Relaxed structures from a DFT study of one Ti atom on free-standing pristine monolayer GaS

They can include metastable forms and reference structures, such as a clean host or a free molecule. Learned potentials proposed many of the starting structures, and made any amorphous part.

A slab (Ga32S32Ti), relaxed in r2SCAN+rVV10:
65
Lattice="14.3082 0 0 -7.1541 12.3913 0 0 0 19" pbc="T T F"
S 1.919 0.954 6.815
S 12.386 0.954 6.814
S -0.002 4.282 6.813
S 7.153 4.138 7.13
S 5.373 7.221 7.13
S 8.932 7.221 7.13
S -0.002 10.324 7.121
S 5.357 1.037 7.204
S 8.948 1.037 7.204
S 3.554 4.116 7.231
S 10.751 4.116 7.231
S -1.792 7.217 7.204
S 1.789 7.217 7.204
S -3.588 10.327 7.204
S 3.584 10.327 7.204
S 7.152 10.348 7.23
Ga -0.001 2.063 7.502
Ga 3.485 2.009 8.212
Ga 10.82 2.008 8.213
Ga 7.152 2.093 8.233
Ga -1.697 5.11 8.213
Ga 1.694 5.11 8.213
Ga 5.379 5.169 8.234
Ga 8.927 5.169 8.234
Ga -3.604 8.244 8.233
Ga 3.601 8.244 8.233
Ga 7.153 8.241 8.234
Ga -0.002 8.285 8.241
Ga -1.767 11.343 8.241
Ga 1.764 11.343 8.241
Ga -5.365 11.462 8.212
Ga 5.362 11.462 8.212
Ga -0.005 2.065 9.841
Ga 7.152 2.088 10.647
Ga -3.6 8.246 10.647
Ga 3.597 8.246 10.647
Ga 3.502 2.003 10.698
Ga 10.804 2.002 10.698
Ga -1.7 5.127 10.698
Ga 1.698 5.127 10.698
Ga 5.378 5.169 10.67
Ga 8.927 5.169 10.67
Ga 7.152 8.241 10.67
Ga -0.002 8.286 10.675
Ga -1.767 11.343 10.675
Ga 1.763 11.343 10.675
Ga -5.353 11.45 10.697
Ga 5.349 11.451 10.697
S 5.388 1.041 11.698
S 8.917 1.041 11.697
S 3.552 4.115 11.676
S 10.753 4.115 11.676
S -1.812 7.242 11.698
S 1.808 7.242 11.698
S -3.576 10.298 11.697
S 3.573 10.298 11.697
S 7.152 10.35 11.677
S 7.152 4.133 11.761
S 5.367 7.224 11.761
S 8.937 7.224 11.761
S -0.002 10.324 11.789
S 2.076 0.863 12.138
S 12.227 0.862 12.141
S -0.001 4.464 12.14
Ti -0.003 2.063 12.187

A slab (Ga32S32Ti), relaxed in r2SCAN+rVV10:
65
Lattice="14.3082 0 0 -7.1541 12.3913 0 0 0 19" pbc="T T F"
S 1.76 1.017 6.397
S 5.376 1.016 6.48
S 8.929 1.033 6.533
S 12.495 1.045 6.489
S -0.011 4.143 6.501
S 3.567 4.149 6.48
S 10.712 4.126 6.538
S -1.801 7.222 6.519
S 1.779 7.225 6.527
S 5.358 7.218 6.533
S 8.929 7.215 6.537
S -3.573 10.312 6.501
S -0.008 10.321 6.527
S 3.54 10.306 6.474
S 7.151 10.3 6.489
S 7.141 4.124 6.561
Ga 0.013 2.056 7.516
Ga 3.554 2.053 7.499
Ga 5.339 11.345 7.488
Ga -5.369 11.376 7.516
Ga 7.109 2.062 7.633
Ga 10.712 2.057 7.597
Ga 5.34 5.127 7.633
Ga -1.8 5.158 7.591
Ga 1.79 5.152 7.585
Ga 8.927 5.155 7.624
Ga -3.588 8.255 7.591
Ga -0.011 8.256 7.593
Ga 3.574 8.257 7.588
Ga 7.136 8.25 7.597
Ga -1.798 11.367 7.585
Ga 1.783 11.36 7.588
Ga 4.112 2.375 9.805
Ga 5.304 11.324 9.916
Ga 0.076 2.073 9.955
Ga 10.671 2.082 10.044
Ga -1.796 5.157 10.027
Ga 1.799 5.154 10.029
Ga 7.138 8.202 10.044
Ga -3.587 8.26 10.027
Ga -0.007 8.258 10.026
Ga 3.577 8.251 10.031
Ga -5.322 11.423 9.955
Ga -1.792 11.374 10.029
Ga 1.778 11.365 10.031
Ga 7.115 2.076 10.06
Ga 5.354 5.126 10.06
Ga 8.935 5.16 10.063
S 12.559 0.996 11.014
S 7.142 10.38 11.015
S 1.739 1.006 11.135
S 8.948 1.018 11.138
S -0.004 4.109 11.08
S 7.161 4.136 11.149
S 10.735 4.129 11.129
S -1.798 7.224 11.103
S 1.779 7.227 11.097
S 5.355 7.242 11.138
S 8.943 7.234 11.128
S -3.599 10.335 11.08
S -0.007 10.32 11.098
S 3.58 10.329 11.098
S 5.373 0.997 11.17
S 3.549 4.157 11.17
Ti 7.121 12.373 12.603

A slab (Ga32S32Ti), relaxed in r2SCAN+rVV10:
65
Lattice="14.3082 0 0 -7.1541 12.3913 0 0 0 19" pbc="T T F"
S 1.786 1.007 5.972
S 5.392 1.024 6.828
S 12.49 1.023 6.83
S -0.011 4.191 6.754
S 3.584 4.191 6.755
S 7.163 4.138 6.899
S 10.719 4.138 6.9
S -1.811 7.241 6.931
S 1.787 7.239 6.895
S 5.384 7.241 6.931
S 8.941 7.251 6.912
S -0.009 10.333 6.909
S 3.583 10.333 6.907
S -3.568 10.355 6.928
S 7.144 10.357 6.932
S 8.941 1.044 6.954
Ga 0.214 1.989 7.49
Ga 3.36 1.989 7.49
Ga -5.364 11.658 7.622
Ga -1.772 5.14 7.943
Ga 1.787 5.13 7.89
Ga 5.346 5.14 7.943
Ga 7.115 2.077 7.973
Ga 10.767 2.077 7.974
Ga 8.941 5.182 7.978
Ga -3.598 8.291 8.002
Ga 0 8.266 7.973
Ga 3.574 8.267 7.973
Ga 7.171 8.29 8.003
Ga 1.787 11.346 7.981
Ga -1.783 11.399 7.986
Ga 5.356 11.399 7.988
Ga 1.79 1.153 9.242
Ga 1.786 5.046 10.338
Ga 7.138 2.075 10.41
Ga 10.742 2.076 10.411
Ga -1.787 5.103 10.383
Ga 5.361 5.103 10.383
Ga 8.94 5.182 10.419
Ga 0.01 8.222 10.403
Ga 3.563 8.223 10.404
Ga -3.595 8.276 10.435
Ga 7.169 8.276 10.435
Ga 1.787 11.321 10.413
Ga -1.754 11.359 10.432
Ga 5.328 11.36 10.433
Ga 0.175 1.778 11.136
Ga 3.398 1.778 11.135
S 8.94 1.027 11.443
S 1.787 7.124 11.433
Ti -5.368 11.978 11.43
S 0.009 4.059 11.486
S 3.564 4.059 11.485
S 7.157 4.133 11.488
S 10.725 4.134 11.487
S -1.786 7.184 11.457
S 5.36 7.184 11.457
S 8.941 7.239 11.522
S 0.019 10.278 11.495
S 3.555 10.278 11.496
S -3.566 10.369 11.467
S 7.14 10.369 11.467
S 5.491 0.969 11.634
S 12.39 0.969 11.635
S 1.787 1.147 13.028

A slab (Ga32S32Ti, net moment 2 μB), relaxed in r2SCAN+rVV10:
65
Lattice="14.3082 0 0 -7.1541 12.3913 0 0 0 19" pbc="T T F"
S 1.803 1.08 6.385
S 12.502 1.079 6.385
S -3.525 10.293 6.355
S -0.001 10.319 6.437
S 3.522 10.293 6.355
S 7.153 10.341 6.434
S 5.37 1.059 6.475
S 8.935 1.059 6.475
S -0.001 4.144 6.475
S 3.601 4.169 6.506
S 7.153 4.171 6.497
S 10.704 4.169 6.505
S -1.795 7.219 6.463
S 1.792 7.219 6.463
S 5.433 7.304 6.662
S 8.873 7.303 6.661
Ga -5.302 11.373 7.392
Ga 5.299 11.373 7.392
Ga -0.001 2.055 7.479
Ga 3.564 2.079 7.517
Ga 10.742 2.079 7.517
Ga -0.001 8.255 7.526
Ga -1.795 11.351 7.493
Ga 1.792 11.351 7.493
Ga 7.153 2.103 7.554
Ga -1.791 5.174 7.557
Ga 1.789 5.174 7.557
Ga 5.386 5.191 7.617
Ga 8.92 5.191 7.617
Ga -3.548 8.289 7.565
Ga 3.545 8.289 7.566
Ga 7.153 8.441 7.832
Ga -5.35 11.15 9.797
Ga 5.347 11.149 9.797
Ga -0.002 2.071 9.921
Ga -1.786 11.341 9.929
Ga 1.783 11.341 9.929
Ga 3.607 2.056 9.966
Ga 7.153 2.102 9.995
Ga 10.698 2.056 9.966
Ga -1.792 5.155 9.995
Ga 1.789 5.155 9.995
Ga 5.385 5.199 10.045
Ga 8.921 5.199 10.045
Ga -0.001 8.243 9.969
Ga -3.544 8.257 10.005
Ga 3.541 8.257 10.005
Ga 7.153 8.704 10.395
S 1.735 0.957 11.047
S 5.368 1.014 11.035
S 8.938 1.014 11.035
S 12.57 0.956 11.047
S -0.002 4.09 11.049
S -3.544 10.34 11.031
S -0.001 10.323 11.014
S 3.54 10.339 11.031
S 3.567 4.103 11.072
S 7.153 4.136 11.127
S 10.739 4.103 11.072
S -1.766 7.21 11.076
S 1.763 7.21 11.076
S 5.331 7.269 11.087
S 8.974 7.269 11.087
Ti 7.153 11.559 11.541
S 7.153 9.702 12.645

A slab (Ga32S32Ti, net moment 2 μB), relaxed in r2SCAN+rVV10:
65
Lattice="14.3082 0 0 -7.1541 12.3913 0 0 0 19" pbc="T T F"
S -3.341 10.25 6.596
S 1.829 1.158 6.703
S 0.04 4.232 6.848
S 5.434 1.056 6.899
S 3.637 4.205 6.901
S -1.719 7.233 6.924
S 7.263 10.345 6.863
S 7.188 4.137 6.955
S 10.757 4.12 6.976
S 8.933 7.25 7.009
S 1.894 7.322 7.01
S 0.184 10.343 7
S 9.007 0.993 7.058
S 12.578 0.991 7.056
S 5.407 7.306 7.151
S 3.865 10.45 7.421
Ga -5.097 11.392 7.575
Ga 3.591 2.093 7.877
Ga 0.057 2.156 7.879
Ga -3.518 8.313 7.914
Ga -1.729 11.337 7.89
Ga 7.196 2.073 8.039
Ga -1.751 5.177 8.001
Ga 1.834 5.21 7.974
Ga 8.965 5.165 8.043
Ga 0.051 8.275 8.039
Ga 10.802 2.058 8.071
Ga 5.412 5.167 8.058
Ga 7.227 8.407 8.117
Ga 3.623 8.327 8.229
Ga 1.909 11.361 8.21
Ga 5.895 11.476 8.492
Ga -5.235 11.314 9.947
Ga 3.552 2.034 10.317
Ga -0.024 2.261 10.309
Ga -1.901 11.334 10.325
Ga 1.764 5.139 10.41
Ga -1.818 5.178 10.444
Ga -3.61 8.305 10.364
Ga 7.141 2.066 10.48
Ga 10.705 2.081 10.501
Ga 5.342 5.108 10.484
Ga 8.907 5.172 10.472
Ga -0.06 8.239 10.477
Ga 7.115 8.394 10.613
Ga 1.601 11.324 10.632
Ga 3.432 8.126 10.652
Ti 6.882 11.73 11.086
S 1.666 0.982 11.344
Ga 4.679 10.892 11.255
S 5.296 1 11.435
S -3.694 10.374 11.394
S 3.522 4.049 11.488
S -0.003 4.199 11.527
S 10.702 4.162 11.545
S -1.876 7.244 11.498
S 8.946 7.256 11.497
S 8.918 1.039 11.622
S 12.605 1.293 11.575
S 7.139 4.116 11.575
S 1.645 7.098 11.619
S 5.326 7.152 11.585
S -0.235 10.306 11.553
S 2.908 9.987 12.108
S 6.953 9.935 12.404

A slab (Ga32S32Ti), relaxed in r2SCAN+rVV10:
65
Lattice="14.3082 0 0 -7.1541 12.3913 0 0 0 19" pbc="T T F"
S 12.419 1.185 6.86
S 7.233 10.199 6.941
S 1.811 1.033 7.155
S 5.366 1.031 7.267
S 8.921 1.018 7.307
S 3.578 4.133 7.27
S 7.145 4.129 7.262
S 10.716 4.162 7.271
S -1.764 7.234 7.267
S 5.35 7.227 7.319
S 8.952 7.213 7.281
S 1.814 7.256 7.318
S -3.571 10.331 7.333
S 0.043 10.327 7.311
S 0.009 4.097 7.352
S 3.676 10.385 7.353
Ga 5.649 11.568 8.136
Ga -0.112 1.869 8.216
Ga 10.786 2.047 8.248
Ga -5.512 11.35 8.225
Ga 3.55 2.05 8.306
Ga -1.79 5.166 8.333
Ga 1.801 5.164 8.348
Ga 8.927 5.159 8.35
Ga -3.565 8.243 8.335
Ga 7.163 8.321 8.286
Ga -1.765 11.367 8.342
Ga 7.141 2.075 8.353
Ga 5.366 5.151 8.358
Ga 0.008 8.261 8.368
Ga 3.605 8.321 8.391
Ga 1.853 11.353 8.384
Ti 6.953 12.281 10.276
Ga 3.553 2.048 10.749
Ga 10.78 2.038 10.721
Ga 7.142 2.076 10.788
Ga -0.07 2.311 10.823
Ga 5.37 5.147 10.794
Ga 8.92 5.146 10.779
Ga -1.835 5.202 10.768
Ga 1.827 5.186 10.775
Ga -3.56 8.195 10.77
Ga -0.013 8.25 10.81
Ga 3.536 8.225 10.838
Ga 7.165 8.308 10.754
Ga -5.18 11.178 10.824
Ga 1.742 11.338 10.832
Ga -1.741 11.375 10.77
Ga 4.962 11.101 10.931
S 1.752 1 11.802
S 8.956 1.045 11.824
S 10.72 4.111 11.819
S 5.381 7.231 11.84
S 8.934 7.216 11.833
S 5.345 1.036 11.854
S 12.511 1.097 11.935
S 3.573 4.104 11.859
S 7.148 4.124 11.887
S -0.001 4.253 11.895
S -1.796 7.218 11.901
S 1.764 7.198 11.903
S -3.461 10.26 11.888
S -0.032 10.316 11.901
S 7.242 10.286 11.953
S 3.331 10.182 12.14

A slab (Ga32S32Ti), relaxed in r2SCAN+rVV10:
65
Lattice="14.3082 0 0 -7.1541 12.3913 0 0 0 19" pbc="T T F"
S 7.008 10.246 6.92
S -3.422 10.29 6.949
S 1.832 1.17 6.967
S 8.94 1.035 7.195
S 12.51 1.036 7.234
S 3.573 4.129 7.218
S 7.154 4.129 7.194
S 10.719 4.124 7.185
S -1.816 7.224 7.247
S 1.768 7.215 7.193
S 5.32 7.18 7.203
S 8.94 7.22 7.229
S 0.001 10.324 7.215
S 3.51 10.311 7.203
S 5.366 1.035 7.253
S -0.016 4.101 7.254
Ga -5.189 11.443 7.899
Ga 7.099 8.266 8.167
Ga 5.337 11.31 8.168
Ga 0.069 1.989 8.272
Ga 3.539 2.062 8.272
Ga 7.169 2.075 8.284
Ga 10.715 2.076 8.283
Ga -1.815 5.146 8.288
Ga 5.364 5.132 8.287
Ga 8.943 5.146 8.28
Ga 1.778 5.161 8.284
Ga 3.548 8.245 8.282
Ga -0.006 8.252 8.281
Ga -3.603 8.357 8.259
Ga -1.808 11.328 8.265
Ga 1.761 11.374 8.287
Ti 7.477 10.517 9.5
Ga 0.068 1.996 10.74
Ga 3.539 2.067 10.735
Ga 7.168 2.076 10.717
Ga 10.715 2.076 10.72
Ga 5.363 5.134 10.713
Ga 8.942 5.147 10.717
Ga -1.818 5.151 10.711
Ga 1.777 5.164 10.718
Ga 3.547 8.246 10.718
Ga -0.009 8.255 10.715
Ga -3.608 8.361 10.728
Ga -1.812 11.33 10.728
Ga 1.759 11.375 10.714
Ga 7.097 8.264 10.832
Ga 5.338 11.311 10.834
Ga -5.205 11.473 11.101
S 5.366 1.035 11.747
S -1.823 7.232 11.747
S 8.939 1.036 11.807
S 12.509 1.036 11.772
S -0.019 4.11 11.751
S 3.574 4.135 11.786
S 7.154 4.13 11.806
S 10.718 4.126 11.815
S 1.765 7.219 11.807
S 5.319 7.181 11.797
S 8.94 7.222 11.766
S -0.004 10.326 11.782
S 3.51 10.313 11.799
S -3.438 10.298 12.032
S 1.833 1.188 12.052
S 7.01 10.243 12.08

A slab (Ga32S32Ti, net moment 2 μB), relaxed in r2SCAN+rVV10:
65
Lattice="14.3082 0 0 -7.1541 12.3913 0 0 0 19" pbc="T T F"
S 7.157 9.703 6.357
Ti 7.153 11.564 7.458
S 1.735 0.961 7.947
S -0.002 4.094 7.948
S 3.566 4.104 7.925
S 7.152 4.137 7.868
S 10.739 4.105 7.923
S -1.766 7.213 7.92
S 1.763 7.213 7.921
S 5.33 7.27 7.912
S 8.974 7.27 7.911
S 5.367 1.016 7.963
S 8.937 1.016 7.961
S 12.57 0.96 7.95
S -3.547 10.343 7.968
S -0.002 10.325 7.984
S 3.543 10.343 7.967
Ga 7.151 8.703 8.602
Ga 3.608 2.058 9.032
Ga 7.152 2.104 9.002
Ga 10.696 2.058 9.03
Ga -1.793 5.158 9.001
Ga 1.789 5.159 9.002
Ga 5.384 5.199 8.952
Ga 8.921 5.199 8.95
Ga -0.002 8.245 9.028
Ga -3.544 8.26 8.991
Ga 3.54 8.26 8.993
Ga -0.001 2.074 9.075
Ga -1.787 11.343 9.069
Ga 1.783 11.342 9.068
Ga -5.354 11.157 9.202
Ga 5.35 11.153 9.203
Ga 7.153 8.446 11.164
Ga 7.153 2.105 11.442
Ga -1.792 5.177 11.439
Ga 1.789 5.178 11.439
Ga 5.386 5.193 11.38
Ga 8.92 5.192 11.378
Ga -3.548 8.292 11.431
Ga 3.544 8.292 11.432
Ga -0.001 2.057 11.517
Ga 3.563 2.082 11.481
Ga 10.742 2.081 11.479
Ga -0.002 8.257 11.471
Ga -1.795 11.354 11.505
Ga 1.792 11.353 11.504
Ga -5.302 11.375 11.607
Ga 5.3 11.373 11.607
S 5.433 7.306 12.332
S 8.872 7.305 12.332
S 5.371 1.061 12.523
S 8.935 1.061 12.522
S -0.002 4.146 12.52
S 3.601 4.171 12.491
S 7.153 4.173 12.5
S 10.704 4.17 12.491
S -1.795 7.221 12.534
S 1.792 7.221 12.535
S 1.803 1.082 12.613
S 12.503 1.081 12.61
S -3.525 10.295 12.643
S -0.001 10.321 12.56
S 3.522 10.296 12.643
S 7.153 10.341 12.566

A slab (Ga32S32Ti), relaxed in r2SCAN+rVV10:
65
Lattice="14.3082 0 0 -7.1541 12.3913 0 0 0 19" pbc="T T F"
S -3.468 10.265 7.073
S -0.105 10.267 7.077
S 1.833 1.042 7.182
S 5.364 1.031 7.166
S 8.895 1.042 7.185
S -0.008 4.08 7.165
S 10.733 4.088 7.162
S 3.587 4.155 7.157
S 7.141 4.154 7.159
S -1.789 7.16 7.183
S 1.767 7.2 7.165
S 8.962 7.202 7.164
S 5.364 7.284 7.176
S 3.428 10.328 7.171
S 7.302 10.331 7.18
S 12.51 0.897 7.292
Ga 3.602 2.097 8.24
Ga 7.125 2.096 8.241
Ga 1.772 5.135 8.236
Ga 8.954 5.138 8.236
Ga 5.364 5.203 8.232
Ga -3.558 8.234 8.233
Ga -0.021 8.235 8.234
Ga 3.537 8.275 8.231
Ga 7.192 8.273 8.232
Ga -5.146 11.332 8.183
Ga -1.788 11.345 8.234
Ga 1.577 11.329 8.187
Ga -0.001 2.028 8.282
Ga 10.723 2.042 8.279
Ga -1.79 5.099 8.263
Ga 4.165 11.636 8.927
Ga 6.596 11.625 8.96
Ga -0.001 2.077 10.711
Ga 3.593 2.086 10.676
Ga 7.134 2.085 10.677
Ga 10.727 2.075 10.709
Ga -1.79 5.131 10.708
Ga 1.774 5.151 10.674
Ga 5.363 5.172 10.672
Ga 8.954 5.15 10.675
Ga 3.554 8.23 10.666
Ga 7.174 8.226 10.666
Ga -3.569 8.266 10.679
Ga -0.012 8.266 10.68
Ga -1.791 11.342 10.682
Ga -5.276 11.369 10.656
Ga 1.701 11.366 10.656
Ti 5.353 11.372 11.194
S 1.813 1.029 11.739
S 5.363 1.027 11.745
S 8.914 1.028 11.738
S -1.791 7.216 11.741
S 1.773 7.21 11.743
S 5.364 7.243 11.746
S 8.956 7.209 11.745
S 3.58 4.145 11.753
S 7.147 4.145 11.753
S 0.019 4.157 11.8
S 10.708 4.154 11.799
S 3.394 10.243 11.842
S 7.325 10.247 11.829
S -3.533 10.309 11.791
S -0.048 10.31 11.79
S 12.518 1.224 11.927

A slab (Ga32S32Ti), relaxed in r2SCAN+rVV10:
65
Lattice="14.3082 0 0 -7.1541 12.3913 0 0 0 19" pbc="T T F"
S 7.291 10.271 6.918
S 12.466 1.204 6.965
S 3.415 10.319 6.954
S 1.787 1.063 7.236
S 5.359 1.062 7.196
S 3.58 4.151 7.186
S 7.145 4.156 7.195
S 10.725 4.158 7.22
S -1.777 7.243 7.194
S 5.36 7.248 7.232
S 8.98 7.207 7.204
S -3.521 10.339 7.203
S -0.01 10.352 7.217
S 8.933 1.062 7.255
S 0.007 4.131 7.254
S 1.809 7.253 7.25
Ga 5.183 11.478 7.897
Ga 7.202 8.293 8.168
Ga -5.35 11.335 8.169
Ga -0.079 2.02 8.271
Ga 3.584 2.103 8.283
Ga 7.13 2.102 8.285
Ga 10.76 2.09 8.273
Ga -1.787 5.19 8.285
Ga 1.807 5.175 8.29
Ga 5.356 5.173 8.282
Ga 8.935 5.16 8.289
Ga -3.557 8.272 8.283
Ga -0.003 8.28 8.284
Ga 3.594 8.384 8.263
Ga -1.771 11.4 8.289
Ga 1.798 11.356 8.269
Ti 6.818 10.541 9.5
Ga -0.078 2.023 10.739
Ga 3.584 2.103 10.72
Ga 7.13 2.103 10.718
Ga 10.76 2.094 10.737
Ga -1.787 5.191 10.719
Ga 1.808 5.177 10.713
Ga 5.356 5.173 10.719
Ga 8.935 5.161 10.716
Ga -3.557 8.274 10.72
Ga -0.002 8.282 10.717
Ga 3.598 8.387 10.732
Ga -1.771 11.402 10.715
Ga 1.802 11.356 10.732
Ga 7.202 8.292 10.832
Ga -5.351 11.336 10.833
Ga 5.193 11.495 11.104
S 8.933 1.062 11.75
S 1.812 7.258 11.749
S 1.789 1.063 11.77
S 5.359 1.063 11.808
S 0.009 4.136 11.752
S 3.581 4.152 11.816
S 7.144 4.156 11.808
S 10.725 4.162 11.787
S -1.775 7.246 11.809
S 5.359 7.248 11.767
S 8.979 7.209 11.8
S -3.522 10.34 11.8
S -0.007 10.352 11.784
S 3.425 10.322 12.039
S 12.467 1.212 12.051
S 7.286 10.271 12.082

A slab (Ga32S32Ti, net moment 2 μB), relaxed in r2SCAN+rVV10:
65
Lattice="14.3082 0 0 -7.1541 12.3913 0 0 0 19" pbc="T T F"
S 3.551 10.771 6.027
S 8.897 1.343 7.412
S 12.502 1.034 7.677
S 1.799 1.053 7.715
S 5.362 1.073 7.742
S 0.074 10.357 7.664
Ga 2.105 11.483 7.662
S 0.051 4.16 7.79
S 3.594 4.184 7.812
S 7.129 4.223 7.815
S 10.772 4.212 7.751
S -1.678 7.293 7.807
S 8.98 7.261 7.757
S 7.157 10.285 7.8
S -3.515 10.352 7.766
Ti 4.882 11.056 7.776
S 5.323 7.329 7.931
S 1.956 7.355 7.964
Ga 10.705 2.079 8.71
Ga -0.006 2.042 8.798
Ga 3.572 2.095 8.831
Ga 7.172 2.099 8.777
Ga -1.737 5.205 8.839
Ga 8.977 5.209 8.838
Ga -3.523 8.277 8.831
Ga -5.341 11.394 8.794
Ga -1.691 11.404 8.803
Ga 1.824 5.22 8.91
Ga 5.351 5.224 8.931
Ga 7.204 8.236 8.908
Ga 0.114 8.349 8.904
Ga 3.682 8.443 9.18
Ga 3.331 10.917 9.73
Ga -0.007 2.012 11.234
Ga 7.213 1.994 11.225
Ga 10.708 1.998 11.177
Ga -1.726 11.345 11.249
Ga -5.362 11.357 11.221
Ga 3.581 2.056 11.269
Ga -1.762 5.14 11.266
Ga 1.795 5.137 11.345
Ga 8.976 5.157 11.271
Ga -3.548 8.238 11.266
Ga 7.186 8.191 11.343
Ga 5.396 5.136 11.361
Ga 0.043 8.257 11.351
Ga 5.14 11.228 11.442
Ga 3.638 8.172 11.646
Ga 1.964 11.165 11.697
S 1.788 1.006 12.323
S 5.394 1.02 12.301
S 12.489 0.994 12.281
S -0.009 4.056 12.345
S 7.215 4.05 12.319
S 10.754 4.065 12.28
S -3.558 10.332 12.287
S 7.128 10.329 12.252
S 8.976 1.002 12.38
S 3.592 4.086 12.398
S -1.774 7.203 12.353
S 9.007 7.207 12.391
S 1.733 7.141 12.518
S -0.023 10.3 12.466
S 5.51 7.117 12.562
S 3.667 10.136 12.973

A slab (Ga32S32Ti), relaxed in r2SCAN+rVV10:
65
Lattice="14.3082 0 0 -7.1541 12.3913 0 0 0 19" pbc="T T F"
S 1.842 1.013 6.386
S 12.537 1.016 6.434
S 0.003 4.184 6.354
S 1.788 7.221 6.436
S 3.526 10.286 6.354
S 7.192 10.279 6.385
S 5.416 1.026 6.506
S 3.607 4.113 6.475
S 7.193 4.101 6.498
S -1.794 7.219 6.463
S 5.39 7.2 6.475
S 8.968 7.177 6.506
S -3.561 10.31 6.476
S -0.001 10.325 6.463
S 9.046 1.044 6.662
S 10.767 4.024 6.662
Ga 0.05 2.105 7.392
Ga 5.35 11.284 7.391
Ga 3.588 2.038 7.518
Ga 1.784 5.153 7.493
Ga 0 8.254 7.525
Ga 3.578 8.259 7.492
Ga 7.177 8.255 7.518
Ga -5.37 11.354 7.48
Ga 7.193 2.06 7.618
Ga 5.402 5.135 7.555
Ga 8.961 5.121 7.618
Ga -1.744 5.165 7.566
Ga -3.563 8.244 7.558
Ga -1.774 11.344 7.558
Ga 1.803 11.308 7.565
Ga 10.892 1.965 7.832
Ga -0.17 2.174 9.797
Ga 5.181 11.44 9.796
Ga 1.779 5.166 9.929
Ga 3.564 8.257 9.928
Ga -5.357 11.347 9.923
Ga 3.589 2.088 9.967
Ga 7.199 2.055 10.046
Ga 5.402 5.135 9.995
Ga 8.968 5.118 10.046
Ga -1.769 5.185 10.005
Ga 7.134 8.229 9.967
Ga -3.58 8.254 9.996
Ga -0.01 8.26 9.969
Ga 1.773 11.32 10.005
Ga -1.79 11.354 9.996
Ga 11.121 1.834 10.395
S 1.701 1.017 11.047
S 0.034 4.144 11.031
S 3.567 4.133 11.035
S 1.791 7.22 11.013
S 5.352 7.225 11.035
S -3.607 10.337 11.05
S 3.577 10.279 11.03
S 7.118 10.4 11.049
S 5.342 1.029 11.073
S 8.967 0.974 11.086
S 7.163 4.118 11.128
S 10.788 4.128 11.087
S -1.788 7.249 11.076
S 8.928 7.24 11.073
S -0.024 10.304 11.076
Ti 13.592 0.406 11.542
S 11.983 1.334 12.646

A slab (Ga32S32Ti, net moment 2 μB), relaxed in r2SCAN+rVV10:
65
Lattice="14.3082 0 0 -7.1541 12.3913 0 0 0 19" pbc="T T F"
S 7.026 10.507 6.026
S 12.488 1.22 6.44
S 5.324 7.23 6.536
S 3.466 10.329 6.483
S 8.904 1.075 6.603
S 0.006 4.205 6.61
S 1.766 7.261 6.648
S 8.926 7.28 6.62
S 1.771 1.016 6.75
S 5.334 1.053 6.678
S 3.584 4.152 6.714
S 7.15 4.169 6.7
S 10.685 4.231 6.681
S -1.841 7.289 6.72
S -3.633 10.327 6.72
S -0.076 10.364 6.656
Ga 7.068 8.517 7.304
Ga 5.311 11.462 7.355
Ga 10.715 2.113 7.639
Ga -5.599 11.236 7.558
Ga -0.052 2.135 7.658
Ga 7.14 2.082 7.732
Ga -1.785 5.203 7.729
Ga 1.776 5.207 7.735
Ga -0.014 8.303 7.735
Ga 3.587 8.308 7.651
Ga 1.762 11.385 7.656
Ga 3.571 2.077 7.781
Ga 5.377 5.232 7.752
Ga 8.904 5.258 7.775
Ga -3.654 8.282 7.823
Ga -1.845 11.387 7.767
Ga 7.538 9.827 9.271
Ga 5.569 11.365 9.821
Ga 10.769 2.031 10.07
Ga -0.005 2.129 10.094
Ga 3.702 8.324 10.098
Ga 1.848 11.369 10.091
Ga 3.612 2.077 10.207
Ga 7.17 2.054 10.169
Ga -1.739 5.178 10.162
Ga 1.822 5.209 10.17
Ga 5.446 5.232 10.197
Ga 8.973 5.17 10.223
Ga 0.054 8.292 10.162
Ga -1.819 11.373 10.203
Ga -3.586 8.24 10.29
S 3.763 10.416 11.038
S 12.577 0.953 11.069
S 8.989 1.028 11.188
S 1.747 1.066 11.202
S 10.792 4.071 11.186
S 0.039 4.155 11.243
S 3.623 4.179 11.235
S -1.706 7.231 11.249
S 1.892 7.299 11.195
S 0.044 10.363 11.211
Ti -5.878 11.1 11.225
S 5.381 1.039 11.286
S 7.18 4.116 11.258
S 5.421 7.285 11.337
Ga 7.411 8.482 11.337
S -3.593 10.318 11.323
S 9.179 7.043 11.587
S 7.518 10.089 12.974

A slab (Ga32S32Ti, net moment 2 μB), relaxed in r2SCAN+rVV10:
65
Lattice="14.3082 0 0 -7.1541 12.3913 0 0 0 19" pbc="T T F"
S 1.755 1.019 6.435
S 12.45 1.016 6.387
S -0.019 4.187 6.355
S -1.804 7.225 6.438
S -3.542 10.29 6.355
S 7.1 10.282 6.387
S 8.876 1.029 6.507
S 7.099 4.104 6.498
S 10.685 4.116 6.476
S 1.778 7.222 6.464
S 5.324 7.181 6.507
S 8.902 7.204 6.476
S -0.016 10.328 6.464
S 3.545 10.313 6.478
S 5.246 1.048 6.663
S 3.525 4.027 6.663
Ga -0.066 2.109 7.394
Ga -5.366 11.288 7.393
Ga 10.704 2.041 7.519
Ga -1.8 5.156 7.494
Ga -3.594 8.262 7.494
Ga -0.016 8.257 7.527
Ga 7.115 8.258 7.519
Ga 5.354 11.357 7.482
Ga 7.099 2.063 7.618
Ga 5.331 5.124 7.618
Ga 8.89 5.138 7.555
Ga 1.728 5.168 7.567
Ga 3.547 8.247 7.559
Ga -1.819 11.312 7.567
Ga 1.757 11.348 7.559
Ga 3.4 1.968 7.833
Ga 0.152 2.177 9.798
Ga -5.198 11.443 9.798
Ga -1.796 5.169 9.93
Ga -3.58 8.26 9.93
Ga 5.341 11.349 9.924
Ga 7.093 2.059 10.047
Ga 10.703 2.091 9.967
Ga 5.325 5.122 10.047
Ga 8.89 5.139 9.996
Ga 1.753 5.188 10.007
Ga 7.158 8.233 9.968
Ga -0.006 8.263 9.97
Ga 3.564 8.256 9.997
Ga -1.79 11.323 10.007
Ga 1.773 11.358 9.997
Ga 3.174 1.838 10.396
S 12.59 1.019 11.05
S -0.05 4.147 11.033
S 10.725 4.136 11.036
S -1.807 7.223 11.015
S 8.94 7.228 11.036
S -3.593 10.283 11.032
S 5.326 0.977 11.088
S 8.95 1.032 11.074
S 3.505 4.133 11.088
S 7.129 4.121 11.129
S 5.364 7.244 11.073
S 1.771 7.252 11.077
S 0.007 10.308 11.077
S 3.59 10.339 11.051
S 7.172 10.402 11.051
Ti 0.699 0.409 11.542
S 2.308 1.339 12.645
